Relaxed crystal structures

LaRhPO (P4/nmm), relaxed in r2SCAN:
{"group": "P4/nmm", "origin": 2, "cell": {"a": 4.046, "c": 8.532}, "sites": [["La", "2c", 0.25, 0.25, 0.3557], ["Rh", "2a", 0.75, 0.25, 0], ["P", "2c", 0.25, 0.25, 0.8599], ["O", "2b", 0.75, 0.25, 0.5]]}

RhPtP4 (P21/c), relaxed in r2SCAN:
{"group": "P2_1/c", "cell": {"a": 5.706, "b": 5.701, "c": 5.698, "beta": 90.19}, "sites": [["Rh", "2a", 0, 0, 0], ["Pt", "2d", 0.5, 0, 0.5], ["P", "4e", 0.3853, 0.3931, 0.3921], ["P", "4e", 0.8953, 0.1128, 0.6116]]}

RhPt2P6 (Pbca), relaxed in r2SCAN:
{"group": "Pbca", "cell": {"a": 17.149, "b": 5.709, "c": 5.705}, "sites": [["Rh", "4a", 0, 0, 0], ["Pt", "8c", 0.3334, -0.0008, -0.0037], ["P", "8c", 0.1279, 0.3926, 0.3876], ["P", "8c", 0.4649, 0.3873, 0.3894], ["P", "8c", 0.7973, 0.3913, 0.3952]]}

RhPt3P8 (R-3), relaxed in r2SCAN:
{"group": "R-3", "cell": {"a": 8.081, "c": 9.894}, "sites": [["Rh", "3a", 0, 0, 0], ["Pt", "9e", 0.5, 0, 0], ["P", "6c", 0, 0, 0.3902], ["P", "18f", 0.3547, 0.9237, 0.5384]]}

RhPt2As4P2 (Pbca), relaxed in r2SCAN:
{"group": "Pbca", "cell": {"a": 17.701, "b": 5.901, "c": 5.907}, "sites": [["Rh", "4a", 0, 0, 0], ["Pt", "8c", 0.3374, 1.0018, 0.9793], ["As", "8c", 0.1239, 0.3866, 0.3655], ["P", "8c", 0.4666, 0.3848, 0.3871], ["As", "8c", 0.7948, 0.3869, 0.4059]]}

Rh3Pt4As10P4 (P21/c), relaxed in r2SCAN:
{"group": "P2_1/c", "cell": {"a": 20.407, "b": 5.938, "c": 5.937, "beta": 93.32}, "sites": [["Rh", "2a", 0, 0, 0], ["Rh", "4e", 0.4413, 0.0016, 0.6104], ["Pt", "4e", 0.1479, 0.0011, 0.528], ["Pt", "4e", 0.297, 0.002, 0.0596], ["As", "4e", 0.0339, 0.6187, 0.8887], ["As", "4e", 0.1106, 0.3862, 0.4057], ["As", "4e", 0.1823, 0.6135, 0.6486], ["As", "4e", 0.2606, 0.383, 0.1703], ["As", "4e", 0.3294, 0.6139, 0.9536], ["P", "4e", 0.4091, 0.3842, 0.4904], ["P", "4e", 0.4583, 0.6261, 0.7386]]}

Rh3Pt4As8P6 (P21/c), relaxed in r2SCAN:
{"group": "P2_1/c", "cell": {"a": 20.272, "b": 5.896, "c": 5.896, "beta": 93.66}, "sites": [["Rh", "2a", 0, 0, 0], ["Rh", "4e", 0.4398, -0.0003, 0.6046], ["Pt", "4e", 0.1494, 0.0017, 0.5315], ["Pt", "4e", 0.2996, -0.008, 0.0674], ["As", "4e", 0.0346, 0.6178, 0.8899], ["As", "4e", 0.1117, 0.387, 0.4085], ["As", "4e", 0.1839, 0.6145, 0.653], ["As", "4e", 0.2645, 0.3866, 0.1694], ["P", "4e", 0.33, 0.6136, 0.9578], ["P", "4e", 0.4096, 0.3846, 0.4873], ["P", "4e", 0.4587, 0.6256, 0.7358]]}

Rh3Pd4As10P4 (P21/c), relaxed in r2SCAN:
{"group": "P2_1/c", "cell": {"a": 20.447, "b": 5.939, "c": 5.94, "beta": 93.25}, "sites": [["Rh", "2a", 0, 0, 0], ["Rh", "4e", 0.4413, 0.0014, 0.6096], ["Pd", "4e", 0.1477, 0.001, 0.5289], ["Pd", "4e", 0.2973, 0.0024, 0.0615], ["As", "4e", 0.0334, 0.6187, 0.8867], ["As", "4e", 0.1101, 0.3862, 0.4078], ["As", "4e", 0.1825, 0.6131, 0.6493], ["As", "4e", 0.2602, 0.3825, 0.1726], ["As", "4e", 0.3294, 0.6134, 0.9567], ["P", "4e", 0.4102, 0.3831, 0.4892], ["P", "4e", 0.4582, 0.6252, 0.7377]]}

Rh3Pt4As8P6 (P2/m), relaxed in r2SCAN:
{"group": "P2/m", "cell": {"a": 4.856, "b": 25.058, "c": 5.92, "beta": 89.97}, "sites": [["Pt", "1a", 0, 0, 0], ["Rh", "2i", 0, 0.1497, 0], ["Rh", "2i", 0, 0.2742, 0], ["Pt", "2i", 0, 0.4293, 0], ["Rh", "2l", 0.5, 0.0608, 0.5], ["Pt", "2l", 0.5, 0.2106, 0.5], ["Pt", "2l", 0.5, 0.3582, 0.5], ["Pt", "1h", 0.5, 0.5, 0.5], ["P", "2m", 0.1719, 0, 0.3758], ["As", "4o", 0.1963, 0.1377, 0.3749], ["As", "4o", 0.194, 0.2832, 0.3746], ["P", "4o", 0.186, 0.4289, 0.3857], ["As", "4o", 0.6963, 0.0731, 0.1246], ["P", "4o", 0.6736, 0.2114, 0.1229], ["As", "4o", 0.7038, 0.3529, 0.1185], ["P", "2n", 0.685, 0.5, 0.1137]]}

Rh3Pt4As4P10 (P21/c), relaxed in r2SCAN:
{"group": "P2_1/c", "cell": {"a": 19.971, "b": 5.825, "c": 5.82, "beta": 93.67}, "sites": [["Rh", "2a", 0, 0, 0], ["Rh", "4e", 0.4387, 0.0004, 0.6051], ["Pt", "4e", 0.1415, 0.0094, 0.531], ["Pt", "4e", 0.2956, -0.0086, 0.067], ["P", "4e", 0.03, 0.6123, 0.8954], ["P", "4e", 0.1082, 0.3872, 0.4068], ["As", "4e", 0.1766, 0.6114, 0.6458], ["As", "4e", 0.2596, 0.3863, 0.1684], ["P", "4e", 0.3268, 0.6125, 0.958], ["P", "4e", 0.4072, 0.3848, 0.4868], ["P", "4e", 0.4581, 0.6256, 0.735]]}
